Relaxed structures from a DFT study of C at the coincidence interface of Rh(111) with TiN(001)

They can include metastable forms and reference structures, such as a clean host or a free molecule. Learned potentials proposed many of the starting structures, and made any amorphous part.

A slab (CN44Rh96Ti44), relaxed in r2SCAN with the first 38 atoms held:
185
Lattice="-2.6874 9.3093 0 -10.7495 0 0 0 0 32.61" pbc="T T F"
N -4.193 0.887 12.735
N -5.904 3.469 12.844
N -7.606 6.022 12.847
N -11.761 6.814 12.827
N -0.064 0.025 12.911
Ti -2.164 0.435 12.9
Ti -6.222 1.343 12.895
N -8.317 1.757 12.895
N -1.761 2.547 12.899
Ti -3.831 2.932 12.887
Ti -7.936 3.831 12.899
N -10.029 4.297 12.882
N -3.457 5.067 12.876
Ti -5.543 5.539 12.877
Ti -9.648 6.369 12.945
Ti -3.11 7.27 12.93
N -5.158 7.612 12.86
Ti -7.256 8.15 12.896
N -9.307 8.539 12.862
Ti -10.439 2.173 12.973
Ti -1.404 4.754 12.988
Ti -11.348 8.917 12.976
Rh -7.676 2.021 15.012
Rh -2.211 2.111 14.989
Rh -6.253 4.283 15.011
Rh -3.568 4.478 14.965
Rh -7.611 6.613 14.961
Rh -4.902 6.829 14.988
Rh -8.946 8.991 14.985
Rh -3.489 9.085 15.049
Rh -9.053 4.38 15.123
Rh -4.891 2.052 15.178
Rh -2.175 6.724 15.238
Rh -6.227 9.084 15.172
Rh -10.323 6.718 15.317
Rh -10.283 2.064 15.375
Rh -11.627 4.394 15.357
Rh -11.631 9.037 15.354
N -2.106 0.466 6.51
N -6.267 1.318 6.505
N -10.416 2.162 6.524
N -3.817 3.008 6.507
N -7.976 3.856 6.516
N -1.376 4.699 6.519
N -5.529 5.545 6.509
N -9.686 6.393 6.515
N -3.085 7.236 6.518
N -7.241 8.084 6.502
N -11.396 8.932 6.517
Ti -0.032 0.046 6.689
Ti -4.185 0.891 6.657
Ti -8.344 1.738 6.686
Ti -1.737 2.585 6.685
Ti -5.9 3.433 6.671
Ti -10.051 4.276 6.686
Ti -3.448 5.12 6.682
Ti -7.611 5.972 6.677
Ti -11.761 6.815 6.679
Ti -5.159 7.658 6.674
Ti -9.324 8.509 6.676
N -4.187 0.892 8.623
N -5.896 3.43 8.644
N -5.163 7.662 8.65
N -0.031 0.045 8.669
Ti -2.11 0.463 8.67
Ti -6.264 1.319 8.665
N -8.343 1.738 8.664
Ti -10.416 2.161 8.694
N -1.741 2.584 8.665
Ti -3.819 3.006 8.666
Ti -7.976 3.856 8.678
N -10.052 4.276 8.664
Ti -1.374 4.699 8.682
N -3.45 5.123 8.662
Ti -5.529 5.547 8.669
N -7.609 5.969 8.653
Ti -9.687 6.393 8.678
N -11.759 6.815 8.655
Ti -3.084 7.235 8.68
Ti -7.24 8.087 8.661
N -9.32 8.509 8.651
Ti -11.397 8.932 8.684
Ti -4.185 0.886 10.699
Ti -5.901 3.45 10.719
Ti -7.619 5.996 10.734
Ti -5.155 7.638 10.73
Ti -9.326 8.521 10.732
Ti -0.032 0.042 10.761
N -2.105 0.458 10.8
N -6.27 1.323 10.792
Ti -8.344 1.738 10.751
N -10.416 2.158 10.836
Ti -1.737 2.578 10.755
N -3.817 3.003 10.791
N -7.976 3.859 10.808
Ti -10.054 4.28 10.768
N -1.373 4.693 10.83
Ti -3.437 5.101 10.754
N -5.529 5.545 10.795
N -9.684 6.399 10.814
Ti -11.759 6.814 10.769
N -3.085 7.234 10.817
N -7.243 8.088 10.789
N -11.397 8.937 10.827
Rh -6.307 1.256 17.314
Rh -3.594 1.293 17.347
Rh -7.64 3.595 17.308
Rh -4.936 3.612 17.324
Rh -6.278 5.916 17.262
Rh -3.609 5.966 17.318
Rh -7.635 8.243 17.307
Rh -4.932 8.284 17.339
Rh -0.928 1.278 17.405
Rh -2.28 3.619 17.378
Rh -8.957 5.933 17.387
Rh -8.949 1.285 17.493
Rh -10.296 3.607 17.5
Rh -11.652 5.931 17.502
Rh -13.007 8.256 17.454
Rh -10.294 8.271 17.464
Rh -4.93 0.5 19.534
Rh -6.277 2.838 19.525
Rh -3.605 2.839 19.542
Rh -7.608 5.155 19.527
Rh -4.941 5.162 19.506
Rh -6.277 7.474 19.512
Rh -10.33 0.503 19.603
Rh -7.604 0.505 19.602
Rh -2.266 0.507 19.552
Rh -8.949 2.835 19.61
Rh -0.927 2.833 19.592
Rh -10.297 5.157 19.617
Rh -2.277 5.162 19.585
Rh -11.659 7.482 19.619
Rh -8.942 7.474 19.573
Rh -3.62 7.487 19.567
Rh -4.938 2.038 21.744
Rh -2.261 2.049 21.765
Rh -10.312 2.06 21.786
Rh -7.614 2.062 21.779
Rh -11.66 4.385 21.785
Rh -8.954 4.387 21.783
Rh -6.273 4.375 21.766
Rh -3.609 4.378 21.765
Rh -10.305 6.713 21.791
Rh -7.615 6.706 21.769
Rh -4.942 6.705 21.763
Rh -2.254 6.713 21.787
Rh -8.966 9.036 21.761
Rh -6.287 9.026 21.761
Rh -3.596 9.031 21.778
Rh -11.643 9.05 21.775
Rh -6.276 1.274 23.948
Rh -3.599 1.268 23.943
Rh -0.909 1.271 23.944
Rh -10.309 3.611 23.947
Rh -2.26 3.606 23.943
Rh -8.964 1.281 23.953
Rh -7.613 3.61 23.959
Rh -4.939 3.603 23.954
Rh -11.662 5.939 23.957
Rh -8.955 5.94 23.96
Rh -6.272 5.93 23.959
Rh -3.607 5.933 23.957
Rh -4.941 8.248 23.956
Rh -13.005 8.26 23.956
Rh -10.308 8.265 23.954
Rh -7.616 8.254 23.956
Rh -10.305 0.518 26.101
Rh -7.626 0.504 26.105
Rh -4.945 0.505 26.107
Rh -2.245 0.555 26.101
Rh -8.967 2.829 26.106
Rh -6.299 2.817 26.112
Rh -3.587 2.817 26.101
Rh -0.899 2.828 26.097
Rh -7.677 5.127 26.117
Rh -2.197 5.125 26.102
Rh -10.311 5.16 26.105
Rh -11.646 7.481 26.108
Rh -8.973 7.49 26.112
Rh -4.94 5.045 26.235
Rh -6.362 7.53 26.236
Rh -3.504 7.53 26.234
C -4.931 6.698 27.11

A slab (CN44Rh96Ti44), relaxed in r2SCAN with the first 38 atoms held:
185
Lattice="-2.6874 9.3093 0 -10.7495 0 0 0 0 32.61" pbc="T T F"
N -4.193 0.887 12.735
N -5.904 3.469 12.844
N -7.606 6.022 12.847
N -11.761 6.814 12.827
N -0.064 0.025 12.911
Ti -2.164 0.435 12.9
Ti -6.222 1.343 12.895
N -8.317 1.757 12.895
N -1.761 2.547 12.899
Ti -3.831 2.932 12.887
Ti -7.936 3.831 12.899
N -10.029 4.297 12.882
N -3.457 5.067 12.876
Ti -5.543 5.539 12.877
Ti -9.648 6.369 12.945
Ti -3.11 7.27 12.93
N -5.158 7.612 12.86
Ti -7.256 8.15 12.896
N -9.307 8.539 12.862
Ti -10.439 2.173 12.973
Ti -1.404 4.754 12.988
Ti -11.348 8.917 12.976
Rh -7.676 2.021 15.012
Rh -2.211 2.111 14.989
Rh -6.253 4.283 15.011
Rh -3.568 4.478 14.965
Rh -7.611 6.613 14.961
Rh -4.902 6.829 14.988
Rh -8.946 8.991 14.985
Rh -3.489 9.085 15.049
Rh -9.053 4.38 15.123
Rh -4.891 2.052 15.178
Rh -2.175 6.724 15.238
Rh -6.227 9.084 15.172
Rh -10.323 6.718 15.317
Rh -10.283 2.064 15.375
Rh -11.627 4.394 15.357
Rh -11.631 9.037 15.354
C -5.527 5.542 5.389
N -2.103 0.46 6.507
N -6.269 1.323 6.502
N -10.414 2.158 6.529
N -3.813 3.002 6.519
N -7.982 3.851 6.533
N -1.378 4.699 6.517
N -9.682 6.392 6.513
N -3.079 7.241 6.535
N -7.245 8.088 6.514
N -11.398 8.934 6.523
Ti -5.904 3.341 6.611
Ti -3.365 5.095 6.614
Ti -7.694 5.994 6.612
Ti -5.154 7.75 6.614
Ti -0.016 0.049 6.692
Ti -4.185 0.891 6.665
Ti -8.358 1.734 6.69
Ti -1.742 2.563 6.691
Ti -10.063 4.253 6.688
N -5.529 5.546 6.685
Ti -11.748 6.837 6.682
Ti -9.318 8.528 6.682
N -4.186 0.891 8.625
N -5.898 3.419 8.636
Ti -5.527 5.546 8.604
N -7.621 5.972 8.644
N -5.161 7.672 8.641
N -0.029 0.044 8.672
Ti -2.101 0.466 8.684
Ti -6.272 1.315 8.678
N -8.346 1.738 8.667
Ti -10.414 2.163 8.704
N -1.741 2.587 8.668
Ti -3.824 3.022 8.671
Ti -7.968 3.867 8.671
N -10.049 4.273 8.667
Ti -1.363 4.701 8.686
N -3.438 5.12 8.653
Ti -9.7 6.39 8.682
N -11.763 6.818 8.658
Ti -3.091 7.223 8.673
Ti -7.235 8.07 8.665
N -9.32 8.504 8.653
Ti -11.399 8.929 8.694
Ti -4.185 0.886 10.697
Ti -5.901 3.44 10.734
Ti -5.155 7.648 10.746
Ti -9.32 8.525 10.73
Ti -0.033 0.041 10.765
N -2.106 0.452 10.801
N -6.269 1.329 10.793
Ti -8.343 1.738 10.755
N -10.416 2.157 10.841
Ti -1.742 2.572 10.752
N -3.818 3.004 10.793
N -7.974 3.859 10.808
Ti -10.057 4.277 10.768
N -1.378 4.694 10.827
Ti -3.428 5.102 10.776
N -5.529 5.545 10.777
Ti -7.627 5.995 10.754
N -9.679 6.397 10.812
Ti -11.755 6.817 10.768
N -3.086 7.233 10.817
N -7.242 8.086 10.792
N -11.397 8.937 10.831
Rh -6.3 1.257 17.311
Rh -3.586 1.293 17.345
Rh -7.634 3.595 17.306
Rh -4.928 3.612 17.321
Rh -6.271 5.915 17.262
Rh -3.601 5.966 17.319
Rh -7.629 8.238 17.3
Rh -4.924 8.285 17.336
Rh -0.921 1.278 17.406
Rh -2.272 3.618 17.379
Rh -8.951 5.931 17.387
Rh -8.941 1.288 17.489
Rh -10.29 3.607 17.501
Rh -11.644 5.93 17.502
Rh -12.999 8.257 17.454
Rh -10.286 8.273 17.461
Rh -4.925 0.498 19.528
Rh -6.268 2.833 19.523
Rh -3.597 2.833 19.538
Rh -7.598 5.155 19.527
Rh -4.931 5.159 19.503
Rh -6.269 7.476 19.508
Rh -10.312 0.503 19.601
Rh -7.594 0.505 19.601
Rh -2.256 0.506 19.553
Rh -8.938 2.833 19.613
Rh -0.915 2.832 19.593
Rh -10.286 5.158 19.618
Rh -2.267 5.161 19.585
Rh -11.644 7.487 19.617
Rh -8.935 7.48 19.57
Rh -3.608 7.488 19.563
Rh -4.927 2.05 21.759
Rh -10.299 2.06 21.788
Rh -7.601 2.057 21.782
Rh -2.248 2.052 21.763
Rh -11.645 4.385 21.784
Rh -8.942 4.385 21.783
Rh -6.263 4.376 21.76
Rh -3.593 4.381 21.758
Rh -10.291 6.713 21.791
Rh -7.602 6.703 21.763
Rh -4.931 6.706 21.751
Rh -2.241 6.709 21.78
Rh -11.64 9.043 21.792
Rh -8.946 9.033 21.775
Rh -6.272 9.031 21.755
Rh -3.587 9.033 21.773
Rh -3.583 1.273 23.943
Rh -0.897 1.279 23.945
Rh -4.923 3.601 23.948
Rh -2.241 3.605 23.944
Rh -6.263 5.929 23.947
Rh -3.586 5.93 23.943
Rh -4.928 8.255 23.944
Rh -8.951 1.283 23.962
Rh -6.261 1.276 23.957
Rh -10.296 3.611 23.957
Rh -7.602 3.606 23.96
Rh -11.642 5.936 23.957
Rh -8.945 5.935 23.96
Rh -12.988 8.261 23.953
Rh -10.292 8.264 23.963
Rh -7.606 8.255 23.951
Rh -10.299 0.504 26.104
Rh -7.607 0.504 26.113
Rh -4.918 0.495 26.108
Rh -2.236 0.499 26.098
Rh -8.952 2.834 26.111
Rh -6.263 2.825 26.112
Rh -3.579 2.823 26.099
Rh -0.893 2.83 26.1
Rh -10.297 5.16 26.108
Rh -7.606 5.154 26.113
Rh -4.921 5.15 26.103
Rh -2.237 5.157 26.1
Rh -11.642 7.487 26.107
Rh -8.95 7.484 26.113
Rh -6.262 7.476 26.106
Rh -3.581 7.482 26.1

A slab (N44Rh96Ti44), relaxed in r2SCAN with the first 38 atoms held:
184
Lattice="-2.6874 9.3093 0 -10.7495 0 0 0 0 32.61" pbc="T T F"
N -4.193 0.887 12.735
N -5.904 3.469 12.844
N -7.606 6.022 12.847
N -11.761 6.814 12.827
N -0.064 0.025 12.911
Ti -2.164 0.435 12.9
Ti -6.222 1.343 12.895
N -8.317 1.757 12.895
N -1.761 2.547 12.899
Ti -3.831 2.932 12.887
Ti -7.936 3.831 12.899
N -10.029 4.297 12.882
N -3.457 5.067 12.876
Ti -5.543 5.539 12.877
Ti -9.648 6.369 12.945
Ti -3.11 7.27 12.93
N -5.158 7.612 12.86
Ti -7.256 8.15 12.896
N -9.307 8.539 12.862
Ti -10.439 2.173 12.973
Ti -1.404 4.754 12.988
Ti -11.348 8.917 12.976
Rh -7.676 2.021 15.012
Rh -2.211 2.111 14.989
Rh -6.253 4.283 15.011
Rh -3.568 4.478 14.965
Rh -7.611 6.613 14.961
Rh -4.902 6.829 14.988
Rh -8.946 8.991 14.985
Rh -3.489 9.085 15.049
Rh -9.053 4.38 15.123
Rh -4.891 2.052 15.178
Rh -2.175 6.724 15.238
Rh -6.227 9.084 15.172
Rh -10.323 6.718 15.317
Rh -10.283 2.064 15.375
Rh -11.627 4.394 15.357
Rh -11.631 9.037 15.354
N -2.106 0.466 6.51
N -6.268 1.318 6.505
N -10.417 2.161 6.524
N -3.818 3.008 6.507
N -7.977 3.856 6.516
N -1.376 4.698 6.519
N -5.529 5.545 6.509
N -9.686 6.393 6.515
N -3.086 7.236 6.518
N -7.241 8.084 6.501
N -11.396 8.932 6.517
Ti -0.032 0.046 6.689
Ti -4.185 0.891 6.657
Ti -8.344 1.738 6.686
Ti -1.737 2.585 6.685
Ti -5.9 3.433 6.671
Ti -10.052 4.276 6.686
Ti -3.448 5.12 6.682
Ti -7.612 5.971 6.677
Ti -11.761 6.815 6.679
Ti -5.159 7.659 6.674
Ti -9.324 8.509 6.676
N -4.187 0.892 8.623
N -5.896 3.43 8.644
N -5.164 7.662 8.65
N -0.032 0.045 8.669
Ti -2.11 0.463 8.67
Ti -6.264 1.319 8.665
N -8.343 1.737 8.664
Ti -10.416 2.161 8.694
N -1.741 2.583 8.665
Ti -3.819 3.006 8.666
Ti -7.976 3.855 8.678
N -10.052 4.276 8.664
Ti -1.374 4.699 8.682
N -3.451 5.123 8.662
Ti -5.529 5.547 8.669
N -7.609 5.969 8.653
Ti -9.687 6.393 8.678
N -11.759 6.815 8.655
Ti -3.084 7.234 8.68
Ti -7.24 8.087 8.661
N -9.321 8.508 8.651
Ti -11.398 8.932 8.684
Ti -4.185 0.886 10.699
Ti -5.901 3.45 10.719
Ti -7.619 5.996 10.734
Ti -5.155 7.638 10.73
Ti -9.326 8.521 10.732
Ti -0.032 0.042 10.761
N -2.105 0.458 10.8
N -6.27 1.323 10.792
Ti -8.345 1.738 10.752
N -10.417 2.158 10.837
Ti -1.737 2.578 10.754
N -3.817 3.003 10.791
N -7.976 3.859 10.808
Ti -10.054 4.28 10.769
N -1.373 4.693 10.83
Ti -3.437 5.102 10.754
N -5.529 5.545 10.795
N -9.684 6.399 10.814
Ti -11.759 6.814 10.769
N -3.085 7.234 10.817
N -7.243 8.088 10.789
N -11.397 8.936 10.827
Rh -6.307 1.256 17.31
Rh -3.594 1.291 17.346
Rh -7.641 3.593 17.308
Rh -4.935 3.61 17.323
Rh -6.278 5.913 17.262
Rh -3.608 5.964 17.317
Rh -7.636 8.237 17.3
Rh -4.932 8.282 17.338
Rh -0.928 1.276 17.405
Rh -2.279 3.616 17.377
Rh -8.958 5.929 17.388
Rh -8.949 1.286 17.491
Rh -10.297 3.606 17.502
Rh -11.652 5.929 17.502
Rh -13.006 8.256 17.453
Rh -10.294 8.271 17.463
Rh -4.936 0.496 19.528
Rh -6.279 2.83 19.523
Rh -3.607 2.831 19.539
Rh -7.609 5.153 19.528
Rh -4.941 5.157 19.503
Rh -6.28 7.474 19.508
Rh -10.323 0.501 19.602
Rh -7.605 0.503 19.603
Rh -2.267 0.504 19.553
Rh -8.949 2.831 19.614
Rh -0.926 2.83 19.593
Rh -10.297 5.156 19.619
Rh -2.277 5.158 19.584
Rh -11.655 7.484 19.618
Rh -8.946 7.478 19.572
Rh -3.618 7.486 19.563
Rh -4.941 2.047 21.759
Rh -2.262 2.049 21.764
Rh -10.312 2.057 21.788
Rh -7.615 2.055 21.783
Rh -11.659 4.382 21.784
Rh -8.955 4.382 21.784
Rh -6.277 4.374 21.761
Rh -3.607 4.379 21.759
Rh -10.305 6.71 21.792
Rh -7.615 6.7 21.764
Rh -4.944 6.703 21.751
Rh -2.255 6.706 21.78
Rh -11.654 9.04 21.793
Rh -8.96 9.031 21.777
Rh -6.286 9.028 21.755
Rh -3.6 9.03 21.774
Rh -3.598 1.27 23.943
Rh -0.912 1.276 23.946
Rh -4.938 3.598 23.949
Rh -2.257 3.602 23.944
Rh -6.278 5.926 23.948
Rh -3.601 5.927 23.943
Rh -4.944 8.252 23.945
Rh -8.966 1.28 23.963
Rh -6.276 1.273 23.959
Rh -10.311 3.608 23.958
Rh -7.617 3.603 23.961
Rh -11.658 5.933 23.958
Rh -8.961 5.932 23.962
Rh -13.003 8.258 23.953
Rh -10.308 8.261 23.964
Rh -7.621 8.252 23.953
Rh -10.315 0.501 26.105
Rh -7.623 0.501 26.114
Rh -4.934 0.492 26.11
Rh -2.252 0.496 26.098
Rh -8.968 2.831 26.112
Rh -6.279 2.822 26.113
Rh -3.595 2.82 26.1
Rh -0.909 2.827 26.101
Rh -4.937 5.147 26.104
Rh -10.313 5.157 26.109
Rh -7.622 5.151 26.114
Rh -2.254 5.154 26.101
Rh -11.658 7.484 26.108
Rh -8.966 7.481 26.114
Rh -6.279 7.473 26.107
Rh -3.597 7.479 26.101
